Relaxed point defects in Te6SbBi3 (R3m)

Each is one defect in a periodic cell, named by the atoms that it adds and removes. Nearby atoms may have rearranged, and its site needn't be the most stable one. Unless it was free, the lattice is the bulk crystal's, which may come from another functional.

One Bi vacancy (Bi20Sb7Te42, charge +1), relaxed in r2SCAN+rVV10:
69
Lattice="-8.731 -7.5613 0 2.1827 -11.3419 0 0 -2.5204 20.9069" pbc="T T T"
Bi -2.304 -13.929 1.891
Bi -6.512 -6.267 1.896
Bi -2.061 -6.318 1.852
Bi -0.02 -2.368 1.885
Bi -6.581 -13.851 1.995
Bi 0.019 -10.07 1.95
Bi -4.358 -10.031 1.99
Te -0.033 -12.592 3.638
Te -4.375 -5.048 3.64
Te -6.569 -16.37 3.68
Te -4.375 -12.588 3.689
Te -6.593 -8.785 3.682
Te -2.191 -8.795 3.69
Te -0.037 -4.997 3.67
Te -4.371 -15.148 6.744
Te -6.57 -18.932 6.767
Te -6.527 -11.402 6.767
Te -2.178 -11.375 6.77
Te -4.352 -7.616 6.769
Te 0.006 -7.564 6.793
Te -2.221 -3.794 6.781
Bi -4.385 -17.624 8.419
Bi 0.004 -2.613 8.443
Bi -2.238 -13.852 8.534
Bi -4.338 -10.138 8.527
Bi -0.008 -10.051 8.543
Bi -2.186 -6.335 8.53
Bi -6.545 -13.885 8.56
Te -6.556 -16.454 10.624
Te -2.232 -16.443 10.636
Te -4.399 -12.627 10.609
Te -2.179 -8.837 10.614
Te -0.004 -5.053 10.622
Te -0.059 -12.609 10.656
Te -6.595 -8.941 10.716
Sb -2.066 -11.547 12.467
Sb -6.56 -18.859 12.605
Sb -4.336 -15.173 12.629
Sb -6.716 -11.126 12.603
Sb -0.041 -7.715 12.615
Sb -4.374 -7.496 12.636
Sb -2.207 -3.889 12.562
Te -4.35 -17.628 14.241
Te -2.159 -13.917 14.247
Te -0.074 -10.186 14.233
Te -0.132 -2.524 14.247
Te -2.201 -6.327 14.264
Te -6.567 -14.229 14.576
Te -4.696 -9.888 14.579
Te -6.552 -16.098 16.678
Te -6.332 -8.952 16.677
Te -2.138 -16.353 17.041
Te -2.123 -8.785 17.047
Te -4.267 -12.576 17.079
Te 0.215 -12.466 17.126
Te -0.001 -4.985 17.051
Bi 0.069 -14.929 18.741
Bi -4.311 -15.083 18.757
Bi -6.479 -11.354 18.774
Bi -1.994 -11.316 18.763
Bi -4.322 -7.512 18.76
Bi 0.009 -7.477 18.783
Te -2.192 -6.317 20.725
Te -6.544 -21.361 20.791
Te -4.429 -17.658 20.756
Te -2.218 -13.853 20.775
Te -6.53 -13.81 20.754
Te -4.36 -10.077 20.804
Te 0.094 -10.06 20.8

One Bi vacancy (Bi20Sb7Te42, charge -3), relaxed in r2SCAN+rVV10:
69
Lattice="-8.731 -7.5613 0 2.1827 -11.3419 0 0 -2.5204 20.9069" pbc="T T T"
Bi -2.248 -13.946 1.915
Bi -2.08 -6.316 1.896
Bi -0.058 -2.43 1.915
Bi -6.57 -13.849 1.993
Bi -4.376 -10.08 2.024
Bi -0.012 -10.097 1.995
Bi -6.53 -6.292 1.985
Te -6.557 -16.38 3.737
Te -4.379 -12.595 3.74
Te -0.013 -12.593 3.735
Te -6.571 -8.811 3.737
Te -2.204 -8.813 3.741
Te -4.377 -5.038 3.728
Te -0.022 -5.041 3.728
Te -6.526 -18.916 6.741
Te -4.351 -15.126 6.743
Te -6.532 -11.347 6.744
Te -2.16 -11.349 6.749
Te -4.35 -7.561 6.736
Te 0.023 -7.57 6.741
Te -2.165 -3.792 6.736
Bi -4.368 -17.65 8.491
Bi -6.539 -13.856 8.495
Bi -2.182 -13.86 8.498
Bi -4.359 -10.076 8.486
Bi 0.012 -10.068 8.504
Bi -2.177 -6.297 8.487
Bi -0.005 -2.517 8.496
Te -6.544 -8.821 10.549
Te -6.544 -16.384 10.553
Te -4.353 -12.605 10.55
Te 0.006 -12.612 10.552
Te -2.166 -8.837 10.558
Te -4.359 -5.051 10.559
Te 0.004 -5.051 10.561
Sb -6.551 -18.905 12.511
Sb -4.347 -15.107 12.537
Sb -6.551 -11.364 12.546
Sb -2.203 -11.331 12.545
Sb -4.379 -7.57 12.527
Sb 0.012 -7.564 12.526
Sb -2.192 -3.778 12.521
Te -4.382 -17.637 14.183
Te -6.554 -13.854 14.21
Te -2.194 -13.862 14.203
Te -4.384 -10.078 14.215
Te -0.008 -10.082 14.192
Te -2.2 -6.298 14.177
Te -0.015 -2.512 14.182
Te -6.549 -16.452 17.118
Te -2.206 -16.407 17.084
Te -4.349 -12.601 17.105
Te 0.067 -12.588 17.107
Te -6.579 -8.78 17.082
Te -2.143 -8.829 17.072
Te 0 -5.005 17.078
Bi -4.467 -15.174 18.77
Bi -0.005 -15.016 18.77
Bi -2.079 -11.392 18.758
Bi -6.556 -11.214 18.753
Bi -4.449 -7.602 18.761
Bi 0.088 -7.601 18.752
Te -4.385 -17.664 20.869
Te -6.546 -13.859 20.862
Te -2.185 -13.848 20.862
Te 2.17 -13.832 20.874
Te -4.371 -10.094 20.859
Te 0.049 -10.093 20.868
Te -2.186 -6.305 20.879

One Sb vacancy (Bi21Sb6Te42, charge -3), relaxed in r2SCAN+rVV10:
69
Lattice="-8.731 -7.5613 0 2.1827 -11.3419 0 0 -2.5204 20.9069" pbc="T T T"
Bi -6.547 -13.867 2.028
Bi -2.187 -13.861 2.032
Bi -4.37 -10.083 2.035
Bi 0.002 -10.076 2.036
Bi -6.558 -6.31 2.023
Bi -2.189 -6.304 2.036
Bi -0.008 -2.52 2.031
Te -6.561 -16.377 3.775
Te -4.386 -12.593 3.778
Te -0.009 -12.602 3.775
Te -6.566 -8.814 3.772
Te -2.196 -8.821 3.776
Te -4.383 -5.039 3.768
Te -0.013 -5.039 3.769
Te -6.542 -18.917 6.74
Te -4.341 -15.142 6.74
Te -4.342 -7.574 6.733
Te 0.029 -7.58 6.739
Te -2.163 -3.794 6.738
Te -6.53 -11.35 6.755
Te -2.158 -11.345 6.751
Bi -4.356 -17.636 8.488
Bi -0.013 -10.086 8.51
Bi -2.17 -6.304 8.464
Bi 0.019 -2.529 8.502
Bi -6.485 -13.958 8.572
Bi -2.116 -13.78 8.563
Bi -4.468 -10.074 8.582
Te -6.525 -16.417 10.529
Te -4.356 -12.608 10.493
Te 0.016 -12.588 10.53
Te -6.583 -8.827 10.526
Te -2.167 -8.82 10.523
Te -4.365 -5.065 10.513
Te 0.001 -5.046 10.515
Sb -4.344 -15.218 12.518
Sb -6.632 -11.331 12.531
Sb -2.123 -11.298 12.525
Sb -0.012 -7.687 12.527
Sb -4.446 -7.491 12.524
Sb -2.079 -3.75 12.512
Te -4.362 -17.616 14.097
Te -6.544 -13.931 14.136
Te -2.136 -13.823 14.131
Te -4.433 -10.071 14.135
Te -0.042 -10.09 14.122
Te -2.207 -6.303 14.109
Te 0.01 -2.542 14.089
Te -2.179 -8.819 17.045
Te -6.535 -16.396 17.059
Te -2.158 -16.374 17.057
Te -4.353 -12.606 17.057
Te 0.023 -12.601 17.061
Te -6.54 -8.816 17.052
Te 0.007 -5.06 17.053
Bi -6.542 -18.897 18.812
Bi -4.358 -15.121 18.801
Bi -0.008 -15.126 18.799
Bi -6.558 -11.338 18.794
Bi -2.177 -11.33 18.792
Bi -4.351 -7.562 18.792
Bi -0.002 -7.548 18.792
Te -4.365 -17.635 20.874
Te -6.548 -13.86 20.863
Te -2.187 -13.857 20.863
Te -8.724 -10.083 20.875
Te -4.373 -10.077 20.864
Te -0.002 -10.093 20.875
Te -2.189 -6.302 20.873

One Te vacancy (Bi21Sb7Te41, charge +2), relaxed in r2SCAN+rVV10:
69
Lattice="-8.731 -7.5613 0 2.1827 -11.3419 0 0 -2.5204 20.9069" pbc="T T T"
Bi -6.549 -13.867 2.032
Bi -2.188 -13.867 2.03
Bi -4.369 -10.076 2.043
Bi 0 -10.089 2.038
Bi -6.549 -6.309 2.036
Bi -2.189 -6.312 2.038
Bi -0.01 -2.531 2.044
Te -6.552 -16.38 3.772
Te -4.379 -12.595 3.766
Te -0.018 -12.599 3.771
Te -6.567 -8.822 3.774
Te -2.199 -8.818 3.783
Te -4.376 -5.043 3.767
Te -0.019 -5.04 3.776
Te -6.549 -18.916 6.691
Te -4.34 -15.087 6.677
Te -6.557 -11.375 6.69
Te -2.162 -11.351 6.704
Te -4.358 -7.576 6.679
Te 0.069 -7.59 6.677
Te -2.184 -3.766 6.695
Bi -4.395 -17.571 8.331
Bi -4.408 -10.146 8.348
Bi -2.101 -6.31 8.329
Bi -6.546 -13.862 8.483
Bi -2.187 -13.805 8.482
Bi 0.056 -10.097 8.465
Bi -0.053 -2.555 8.47
Te -6.533 -16.421 10.505
Te -4.344 -12.593 10.507
Te 0.007 -12.602 10.539
Te -0.028 -5.044 10.484
Te -2.22 -16.392 10.6
Te -6.537 -8.889 10.623
Te -2.134 -8.767 10.623
Sb -4.173 -15.224 12.355
Sb -6.586 -11.114 12.416
Sb -0.205 -7.694 12.429
Sb -6.597 -18.838 12.524
Sb -2.222 -11.426 12.509
Sb -2.106 -3.77 12.499
Sb -4.387 -7.572 12.636
Te -2.152 -13.91 14.132
Te -4.376 -17.624 14.174
Te -4.404 -10.083 14.183
Te -0.073 -10.095 14.161
Te -2.2 -6.324 14.181
Te -0.002 -2.464 14.159
Te -6.531 -16.355 17.096
Te -2.167 -16.387 17.115
Te -4.374 -12.627 17.091
Te 0.021 -12.605 17.108
Te -6.532 -8.823 17.11
Te -2.166 -8.83 17.112
Te 0.041 -5.066 17.089
Bi -6.544 -18.888 18.836
Bi 0.018 -15.127 18.845
Bi -6.542 -11.342 18.84
Bi -2.189 -11.34 18.833
Bi -4.359 -7.558 18.846
Bi -4.364 -15.119 18.857
Bi 0.013 -7.555 18.856
Te -4.366 -17.647 20.903
Te -6.55 -13.864 20.9
Te -2.172 -13.863 20.896
Te 2.179 -13.858 20.898
Te -4.36 -10.084 20.89
Te 0.001 -10.088 20.889
Te -2.185 -6.305 20.895

One Te vacancy (Bi21Sb7Te41, charge -2), relaxed in r2SCAN+rVV10:
69
Lattice="-8.731 -7.5613 0 2.1827 -11.3419 0 0 -2.5204 20.9069" pbc="T T T"
Bi -6.532 -13.875 2.037
Bi -2.192 -13.887 2.037
Bi -4.361 -10.1 2.037
Bi -0.01 -10.096 2.041
Bi -6.547 -6.322 2.038
Bi -2.177 -6.322 2.038
Bi -0.008 -2.534 2.035
Te -6.56 -16.392 3.769
Te -4.364 -12.603 3.784
Te -0.025 -12.623 3.773
Te -6.56 -8.837 3.783
Te -2.201 -8.836 3.789
Te -4.369 -5.06 3.777
Te -0.006 -5.051 3.773
Te -6.593 -18.934 6.673
Te -4.331 -15.116 6.66
Te -0.024 -7.568 6.722
Te -6.507 -11.385 6.806
Te -2.162 -11.31 6.792
Te -4.378 -7.574 6.796
Te -2.177 -3.796 6.772
Bi -4.598 -17.502 8.41
Bi -6.579 -14.01 8.415
Bi -2.16 -13.719 8.5
Bi -4.307 -10.118 8.527
Bi -0.008 -2.581 8.521
Bi 0.623 -9.731 8.647
Bi -2.317 -6.294 8.568
Te -2.286 -16.418 10.509
Te 0.001 -12.546 10.496
Te -2.119 -8.84 10.533
Te 0.049 -5.056 10.484
Te -4.367 -12.661 10.557
Te -6.566 -8.785 10.567
Sb -4.225 -7.611 12.311
Sb -4.88 -15.554 12.427
Sb -6.618 -11.227 12.432
Sb -2.194 -3.641 12.415
Sb -6.406 -18.425 12.496
Sb -2.251 -11.488 12.457
Sb 0.024 -7.57 12.67
Te -0.05 -2.466 14.035
Te -2.152 -13.87 14.085
Te -4.379 -10.1 14.093
Te -2.184 -6.303 14.091
Te -4.283 -17.662 14.245
Te -6.565 -13.891 14.19
Te 0.005 -10.049 14.189
Te -6.523 -16.405 17.094
Te -2.144 -16.392 17.086
Te -4.335 -12.622 17.071
Te 0.028 -12.626 17.068
Te -6.538 -8.855 17.075
Te -2.166 -8.843 17.066
Te 0.019 -5.052 17.06
Bi -6.554 -18.914 18.822
Bi -4.356 -15.13 18.824
Bi 0.022 -15.127 18.827
Bi -6.536 -11.361 18.813
Bi -2.159 -11.35 18.807
Bi -4.364 -7.582 18.814
Bi 0.005 -7.561 18.808
Te -4.355 -17.662 20.872
Te -6.546 -13.879 20.874
Te -2.174 -13.88 20.877
Te -8.722 -10.099 20.882
Te -4.362 -10.099 20.871
Te 0.007 -10.099 20.878
Te -2.178 -6.324 20.874

One Te vacancy (Bi21Sb7Te41, charge -4), relaxed in r2SCAN+rVV10:
69
Lattice="-8.731 -7.5613 0 2.1827 -11.3419 0 0 -2.5204 20.9069" pbc="T T T"
Te -2.232 -11.313 0.041
Te 2.174 -11.329 0.05
Te -0.019 -7.554 0.027
Te -4.373 -15.168 0.051
Te -2.164 -3.751 0.064
Bi -6.547 -13.817 2.07
Bi -2.253 -13.833 2.063
Bi -0.06 -10.062 2.09
Bi -2.209 -6.287 2.08
Bi -4.546 -9.953 2.206
Bi -6.595 -6.38 2.226
Bi 0.016 -2.482 2.22
Te -6.618 -16.326 3.834
Te -0.087 -12.574 3.837
Te -4.423 -12.54 3.817
Te -2.267 -8.801 3.834
Te -4.402 -5.008 3.82
Te -0.024 -5.042 3.836
Te -6.908 -8.628 4.298
Bi -6.712 -18.786 6.425
Te -4.4 -15.096 6.717
Te -4.333 -7.555 6.726
Te -2.215 -3.772 6.723
Te -6.555 -11.352 6.758
Te -2.129 -11.309 6.797
Te -0.011 -7.688 6.84
Bi -4.496 -17.674 8.283
Bi -0.044 -2.355 8.298
Bi -2.217 -13.748 8.441
Bi -4.309 -10.12 8.446
Bi -2.115 -6.328 8.434
Bi -6.672 -13.908 8.468
Te -6.565 -16.406 10.518
Te -4.372 -12.583 10.509
Te -0.025 -12.58 10.526
Te -6.583 -8.814 10.492
Te -2.168 -8.836 10.532
Te -0.024 -5.043 10.528
Te -2.188 -16.364 10.56
Sb -4.268 -7.593 12.333
Sb -4.483 -15.217 12.383
Sb -0.038 -7.502 12.436
Sb -2.306 -3.692 12.37
Sb -6.555 -18.89 12.471
Sb -2.191 -11.367 12.466
Sb -6.601 -11.287 12.469
Te -4.431 -17.615 14.119
Te -6.616 -13.827 14.116
Te -2.21 -13.837 14.136
Te -4.405 -10.082 14.108
Te -0.022 -10.074 14.124
Te -2.225 -6.32 14.099
Te -0.009 -2.482 14.13
Te -6.546 -16.378 17.142
Te -2.152 -16.381 17.124
Te -4.373 -12.614 17.146
Te 0.034 -12.614 17.113
Te -6.519 -8.797 17.132
Te -2.16 -8.838 17.125
Te -0.016 -5.019 17.154
Bi -6.562 -18.915 18.855
Bi -4.387 -15.128 18.921
Bi -0.063 -15.064 18.931
Bi -6.569 -11.322 18.878
Bi -2.211 -11.325 18.889
Bi -4.336 -7.535 18.866
Bi -0.004 -7.53 18.877
Te -6.545 -13.847 20.902
Te -4.349 -10.078 20.904

One Te vacancy (Bi21Sb7Te41, charge -1, atomic moments summing to 0.5 μB), loosely relaxed in r2SCAN+rVV10:
69
Lattice="-8.731 -7.5613 0 2.1827 -11.3419 0 0 -2.5204 20.9069" pbc="T T T"
Bi -6.54 -13.881 2.037
Bi -2.18 -13.884 2.029
Bi -4.363 -10.094 2.026
Bi 0.002 -10.101 2.035
Bi -6.541 -6.323 2.047
Bi -2.177 -6.312 2.037
Bi 0.001 -2.537 2.027
Te -6.553 -16.387 3.774
Te -4.353 -12.593 3.767
Te -0.015 -12.619 3.768
Te -6.554 -8.848 3.782
Te -2.2 -8.831 3.775
Te -4.366 -5.051 3.778
Te -0.002 -5.038 3.77
Te -6.543 -18.924 6.659
Te -4.306 -15.073 6.674
Te -0.042 -7.52 6.671
Te -6.488 -11.428 6.835
Te -2.112 -11.271 6.845
Te -4.397 -7.572 6.799
Te -2.165 -3.773 6.769
Bi -4.425 -17.551 8.349
Bi 0.18 -9.942 8.429
Bi -6.599 -14.044 8.475
Bi 0.002 -2.556 8.506
Bi -2.155 -13.797 8.561
Bi -2.256 -6.262 8.566
Bi -4.377 -10.12 8.652
Te -2.251 -16.396 10.507
Te 0.026 -12.536 10.507
Te -2.145 -8.815 10.543
Te 0.043 -5.048 10.479
Te -4.373 -12.66 10.553
Te -6.564 -8.784 10.562
Sb -4.897 -15.532 12.386
Sb -4.267 -7.606 12.385
Sb -2.202 -3.677 12.446
Sb -6.443 -18.456 12.5
Sb -2.217 -11.471 12.466
Sb -6.617 -11.246 12.461
Sb 0.052 -7.579 12.62
Te -0.039 -2.448 14.033
Te -2.161 -13.868 14.072
Te -4.382 -10.088 14.103
Te -2.166 -6.293 14.084
Te -4.303 -17.642 14.235
Te -6.559 -13.895 14.174
Te 0.003 -10.043 14.186
Te -6.52 -16.401 17.097
Te -2.138 -16.389 17.082
Te -4.33 -12.621 17.072
Te 0.035 -12.617 17.074
Te -6.535 -8.846 17.083
Te -2.161 -8.839 17.073
Te 0.027 -5.049 17.066
Bi -6.548 -18.915 18.829
Bi -4.347 -15.137 18.822
Bi 0.026 -15.122 18.826
Bi -6.528 -11.362 18.819
Bi -2.16 -11.351 18.809
Bi -4.364 -7.577 18.818
Bi 0.007 -7.559 18.814
Te -4.352 -17.66 20.878
Te -6.538 -13.876 20.873
Te -2.167 -13.875 20.877
Te -8.716 -10.091 20.88
Te -4.355 -10.086 20.872
Te 0.01 -10.091 20.884
Te -2.171 -6.318 20.872

One Te vacancy (Bi21Sb7Te41, charge -3, atomic moments summing to 0.7 μB), loosely relaxed in r2SCAN+rVV10:
69
Lattice="-8.731 -7.5613 0 2.1827 -11.3419 0 0 -2.5204 20.9069" pbc="T T T"
Te -6.583 -11.297 0.042
Te 2.146 -11.313 0.047
Te -4.397 -7.543 0.049
Te -0.035 -7.541 0.042
Te -4.408 -15.129 0.057
Te -2.252 -11.303 0.07
Te -2.208 -3.749 0.064
Bi -2.258 -13.851 2.084
Bi -6.574 -13.791 2.1
Bi -0.046 -10.057 2.101
Bi -2.218 -6.284 2.108
Bi -4.439 -10.028 2.19
Bi -6.62 -6.289 2.178
Bi -0.065 -2.497 2.189
Te -6.618 -16.316 3.85
Te -4.416 -5.013 3.842
Te -4.414 -12.566 3.859
Te -0.1 -12.575 3.855
Te -2.229 -8.796 3.866
Te -0.047 -5.026 3.866
Te -6.782 -8.696 4.113
Bi -6.603 -18.854 6.367
Te -4.383 -15.102 6.719
Te -4.328 -7.564 6.727
Te -2.205 -3.782 6.727
Te -6.548 -11.348 6.753
Te -2.11 -11.317 6.797
Te 0.014 -7.686 6.821
Bi -4.466 -17.671 8.311
Bi -0.026 -2.385 8.322
Bi -2.196 -13.758 8.438
Bi -2.1 -6.349 8.432
Bi -6.646 -13.906 8.458
Bi -4.297 -10.124 8.454
Te -6.568 -16.413 10.501
Te -2.176 -16.377 10.543
Te -4.368 -12.589 10.51
Te -0.016 -12.576 10.515
Te -6.57 -8.818 10.49
Te -2.157 -8.84 10.532
Te -0.009 -5.053 10.523
Sb -4.257 -7.593 12.327
Sb -4.479 -15.233 12.359
Sb -0.041 -7.502 12.45
Sb -2.286 -3.676 12.353
Sb -6.547 -18.892 12.468
Sb -2.191 -11.37 12.476
Sb -6.582 -11.302 12.465
Te -4.425 -17.62 14.109
Te -2.201 -13.853 14.115
Te -6.602 -13.834 14.109
Te -4.398 -10.083 14.11
Te -0.02 -10.074 14.126
Te -2.225 -6.311 14.099
Te -0.012 -2.485 14.123
Te -6.572 -16.36 17.138
Te -2.199 -16.367 17.137
Te -4.383 -12.596 17.145
Te -0.017 -12.587 17.131
Te -6.552 -8.797 17.127
Te -2.2 -8.809 17.138
Te -0.028 -5.014 17.145
Bi -6.584 -18.896 18.867
Bi -4.411 -15.105 18.904
Bi -0.051 -15.078 18.901
Bi -6.577 -11.313 18.88
Bi -2.223 -11.3 18.9
Bi -4.385 -7.537 18.887
Bi -0.021 -7.528 18.885

One interstitial Bi atom (Bi22Sb7Te42, charge +1), loosely relaxed in r2SCAN+rVV10:
71
Lattice="-8.731 -7.5613 0 2.1827 -11.3419 0 0 -2.5204 20.9069" pbc="T T T"
Te -6.543 -18.905 0.096
Te -4.387 -15.142 0.102
Te -2.21 -11.421 0.148
Te -6.556 -11.337 0.112
Te -4.358 -7.606 0.122
Te 0.005 -7.609 0.12
Te -2.183 -3.834 0.132
Bi -6.551 -13.886 2.145
Bi -0.013 -2.535 2.137
Bi -2.196 -13.909 2.165
Bi -4.383 -10.118 2.2
Bi -0.012 -10.128 2.163
Bi -6.555 -6.317 2.165
Bi -2.17 -6.346 2.192
Te -6.567 -16.388 3.865
Te -4.383 -12.631 3.889
Te -0.022 -12.622 3.877
Te -2.195 -8.858 3.904
Te -6.581 -8.823 3.882
Te -4.381 -5.078 3.888
Te -0.017 -5.019 3.86
Te -6.511 -18.834 6.638
Te -6.53 -11.253 6.62
Te -2.167 -11.307 6.634
Te -4.35 -7.519 6.636
Te 0.015 -7.436 6.593
Te -2.185 -3.695 6.62
Te -4.353 -15.071 6.654
Bi -6.563 -13.763 8.326
Bi 0 -10.002 8.305
Bi -2.169 -6.208 8.327
Bi -0.007 -2.456 8.342
Bi -4.332 -17.577 8.374
Bi -2.185 -13.799 8.387
Bi -4.356 -10.011 8.367
Te 0.001 -12.37 10.314
Te -6.532 -16.253 10.392
Te -4.361 -12.551 10.409
Te -6.539 -8.803 10.385
Te -2.176 -8.724 10.387
Te -0.043 -4.986 10.43
Te -2.148 -16.329 10.459
Sb -2.186 -11.177 12.247
Sb -2.137 -3.552 12.231
Sb -6.505 -18.716 12.259
Sb -4.36 -15.063 12.346
Sb -6.548 -11.339 12.332
Sb -4.439 -7.592 12.342
Sb 0.051 -7.556 12.353
Te 0.057 -2.32 13.934
Te -4.388 -17.577 14.027
Te -6.571 -13.819 14.041
Te -2.247 -13.665 13.963
Te -4.442 -10.089 13.99
Te 0.066 -10.076 13.969
Te -2.214 -7.157 14.306
Bi -2.19 -4.359 15.086
Te -6.557 -16.413 17.196
Te 0.005 -12.661 17.247
Te -4.348 -12.621 17.214
Te -6.513 -8.848 17.187
Te -2.228 -16.442 17.309
Te -2.169 -8.959 17.322
Te 0.047 -5.109 17.295
Bi -6.52 -18.94 18.931
Bi -4.457 -15.123 18.988
Bi -2.184 -11.434 19.025
Bi -6.482 -11.33 18.971
Bi -4.369 -7.656 19.02
Bi 0.001 -7.675 19.017
Bi -0.005 -15.161 19.083

One interstitial Bi atom (Bi22Sb7Te42, charge +3), relaxed in r2SCAN+rVV10:
71
Lattice="-8.731 -7.5613 0 2.1827 -11.3419 0 0 -2.5204 20.9069" pbc="T T T"
Bi -6.55 -6.309 1.613
Bi -2.23 -13.786 1.929
Bi -6.526 -13.738 1.917
Bi -0.056 -10.157 1.931
Bi -4.282 -10.097 1.922
Bi -2.086 -6.396 1.894
Bi -0.141 -2.577 1.914
Te -6.575 -8.876 3.546
Te -4.321 -5.035 3.55
Te -6.601 -16.34 3.564
Te -4.377 -12.568 3.715
Te -0.051 -12.617 3.714
Te -2.167 -8.838 3.703
Te -0.019 -5.045 3.683
Bi -6.544 -6.315 5.277
Te -6.536 -11.383 6.783
Te -2.158 -11.343 6.812
Te -0.017 -7.545 6.791
Te -2.127 -3.769 6.777
Te -6.604 -18.92 6.932
Te -4.334 -15.071 6.932
Te -4.294 -7.616 6.924
Bi -6.64 -13.851 8.581
Bi -2.04 -13.808 8.585
Bi -4.392 -10.21 8.583
Bi -0.1 -9.978 8.605
Bi -2.123 -6.214 8.58
Bi 0.047 -2.597 8.579
Bi -4.366 -17.626 8.911
Te -2.15 -16.366 10.649
Te -4.357 -12.634 10.606
Te 0.032 -12.599 10.598
Te -6.529 -8.856 10.644
Te -2.204 -8.798 10.607
Te 0.01 -5.04 10.594
Te -6.574 -16.373 10.654
Sb -2.178 -11.342 12.506
Sb -6.537 -18.915 12.586
Sb -4.37 -15.13 12.587
Sb -6.505 -11.378 12.61
Sb -0.059 -7.575 12.627
Sb -4.387 -7.541 12.586
Sb -2.178 -3.727 12.628
Te -4.405 -17.638 14.239
Te -6.561 -13.876 14.237
Te -2.185 -13.834 14.213
Te -4.363 -10.087 14.196
Te -0.021 -10.084 14.21
Te 0.012 -2.519 14.249
Te -2.222 -6.275 14.25
Te -6.559 -16.377 17.021
Te -2.201 -16.389 16.974
Te -4.349 -12.585 16.981
Te 0.033 -12.622 16.969
Te -6.526 -8.826 16.992
Te -2.167 -8.813 17.008
Te 0.006 -5.072 17.012
Bi -6.539 -18.913 18.715
Bi -0.011 -15.157 18.674
Bi -4.399 -15.084 18.689
Bi -6.546 -11.331 18.712
Bi -2.138 -11.326 18.677
Bi -4.378 -7.55 18.716
Bi -0.008 -7.562 18.787
Te -4.377 -17.613 20.759
Te -2.186 -13.867 20.807
Te -6.545 -13.842 20.8
Te -4.338 -10.1 20.759
Te 0.021 -10.109 20.8
Te -2.214 -6.308 20.803
Te -0.033 -2.543 20.757

One interstitial Bi atom (Bi22Sb7Te42, charge +5), relaxed in r2SCAN+rVV10:
71
Lattice="-8.731 -7.5613 0 2.1827 -11.3419 0 0 -2.5204 20.9069" pbc="T T T"
Te -4.406 -15.163 0.112
Te -6.566 -11.288 0.068
Te -2.198 -11.336 0.096
Te -4.358 -7.586 0.081
Te -0.064 -7.547 0.066
Te -2.355 -3.763 0.061
Bi -6.558 -13.898 2.185
Bi -2.294 -13.814 2.181
Bi -4.376 -10.071 2.157
Bi -0.028 -10.095 2.162
Bi -6.544 -6.288 2.174
Bi -2.294 -6.272 2.252
Bi -0.043 -2.504 2.26
Te -6.588 -16.374 3.89
Te -4.443 -12.58 3.906
Te -0.077 -12.588 3.898
Te -6.601 -8.823 3.898
Te -2.203 -8.828 3.883
Te -4.45 -5.028 3.928
Te -0.055 -5.041 3.903
Te -6.561 -18.917 6.687
Te -4.435 -15.152 6.703
Te -6.582 -11.362 6.705
Te -2.218 -11.355 6.663
Te -4.387 -7.554 6.681
Te -0.033 -7.56 6.705
Te -2.234 -3.802 6.689
Bi -2.284 -13.866 8.338
Bi 0 -10.071 8.378
Bi -4.401 -10.023 8.37
Bi -2.237 -6.298 8.45
Bi 0.005 -2.546 8.393
Bi -4.425 -17.663 8.479
Bi -6.606 -13.882 8.484
Te -6.595 -16.405 10.487
Te -0.151 -12.622 10.544
Te -4.42 -12.549 10.51
Te -6.608 -8.85 10.478
Te -2.175 -8.857 10.478
Te -4.398 -5.101 10.523
Te -0.055 -5.037 10.536
Sb -4.207 -7.597 12.25
Sb -6.74 -19.061 12.327
Sb -4.438 -14.839 12.321
Sb -0.004 -7.591 12.441
Sb -2.055 -11.451 12.493
Sb -6.72 -11.366 12.472
Sb -2.256 -3.875 12.504
Te -4.436 -17.625 13.674
Te -2.237 -13.869 14.128
Te -6.618 -13.846 14.105
Te -4.405 -10.157 14.147
Te -0.004 -10.128 14.116
Te -2.223 -6.347 14.103
Te -0.116 -2.554 14.131
Bi -4.549 -18.044 16.468
Te -5.827 -9.494 16.529
Te -2.194 -16.435 17.21
Te -4.31 -12.759 17.187
Te 0.038 -12.584 17.192
Te -2.082 -8.8 17.211
Te -0.007 -5.025 17.219
Te -6.769 -16.155 17.323
Bi -6.462 -11.525 18.93
Bi -2.207 -11.376 18.86
Bi 0.129 -14.979 19.01
Bi -4.217 -7.669 18.992
Bi -4.378 -15.108 19.074
Bi -0.172 -7.405 19.079
Bi -6.785 -18.731 19.164
Te -6.546 -21.419 20.895
